Relaxed surfaces of KTaB2O6 (R-3)

Miller indices refer to the conventional cell with roughly a = 5.1 Å, c = 16.9 Å. A slab's termination, or an adsorbate's site, needn't be the most stable one. Unless it was free, the lattice is the bulk crystal's, which may come from another functional.

A (0001) slab (12 B, 6 K, 36 O and 6 Ta atoms), relaxed in r2SCAN:
60
Lattice="5.0632 0 0 0 8.7698 0 0 0 32.4963" pbc="T T F"
K 5.051 8.722 8.227
O 1.277 2.424 9.328
O 2.369 8.671 9.301
O 4.021 2.056 9.379
B 0.009 2.933 9.435
B 2.542 7.318 9.503
O 4.858 4.263 9.574
O 1.455 6.506 9.55
O 3.811 6.83 9.56
Ta 2.52 1.498 10.52
Ta 0.011 5.82 10.691
O 1.004 0.878 11.611
O 3.739 0.447 11.674
O 2.762 3.035 11.691
B 5.029 8.757 11.713
B 2.546 4.387 11.783
O 1.269 4.862 11.858
O 3.602 5.243 11.869
O 0.218 7.426 11.859
K 5.049 2.911 13.418
K 2.545 7.311 13.421
O 1.492 0.559 15.079
O 3.817 1.018 15.102
B 2.522 1.462 15.109
O 2.256 2.806 15.089
O 4.05 4.929 15.113
O 1.308 5.423 15.103
B 0.005 5.844 15.123
O 4.783 7.182 15.118
Ta 0 0 16.248
Ta 2.532 4.385 16.248
O 0.28 1.587 17.378
B 5.058 2.926 17.373
O 3.755 3.347 17.393
O 1.013 3.841 17.383
O 2.807 5.964 17.407
B 2.542 7.308 17.387
O 1.246 7.752 17.394
O 3.571 8.21 17.417
K 2.518 1.459 19.075
K 0.014 5.859 19.078
O 4.845 1.344 20.637
O 1.462 3.527 20.628
O 3.794 3.908 20.638
B 2.517 4.383 20.713
B 0.035 0.013 20.784
O 2.301 5.735 20.806
O 1.324 8.323 20.822
O 4.059 7.892 20.885
Ta 5.052 2.949 21.805
Ta 2.543 7.271 21.976
O 1.253 1.939 22.937
O 3.609 2.264 22.946
O 0.206 4.507 22.922
B 2.521 1.452 22.993
B 5.054 5.837 23.061
O 1.042 6.714 23.117
O 2.694 0.099 23.195
O 3.786 6.346 23.168
K 0.012 0.048 24.269

A (0001) slab (6 B, 3 K, 18 O and 3 Ta atoms), relaxed in r2SCAN with the first 10 atoms held:
30
Lattice="5.0632 0 0 -2.5316 4.3849 0 0 0 30.8213" pbc="T T F"
O -1.025 2.016 13.425
O 1.298 2.489 13.425
B 0 2.923 13.441
O -0.273 4.265 13.425
Ta 2.532 1.462 14.573
B 0 0 15.706
O 3.765 0.434 15.721
O 1.025 0.907 15.721
O 2.805 3.043 15.721
K 0 2.923 17.396
B 0 0 7.766
O -0.152 1.344 7.798
O 1.443 3.581 7.798
O -1.291 3.844 7.798
Ta 0 2.923 8.868
O 2.653 0.104 10.125
B 2.532 1.462 10.083
O 1.295 2.036 10.125
O 3.647 2.246 10.125
K 0 0 11.491
B 2.532 1.462 19.243
O 1.506 0.564 19.26
O 3.822 1.022 19.26
O 2.267 2.799 19.26
Ta 0 0 20.35
B 0 2.923 21.541
O 0.193 1.57 21.582
O -1.268 3.433 21.582
O 1.075 3.767 21.582
K 2.532 1.462 22.856
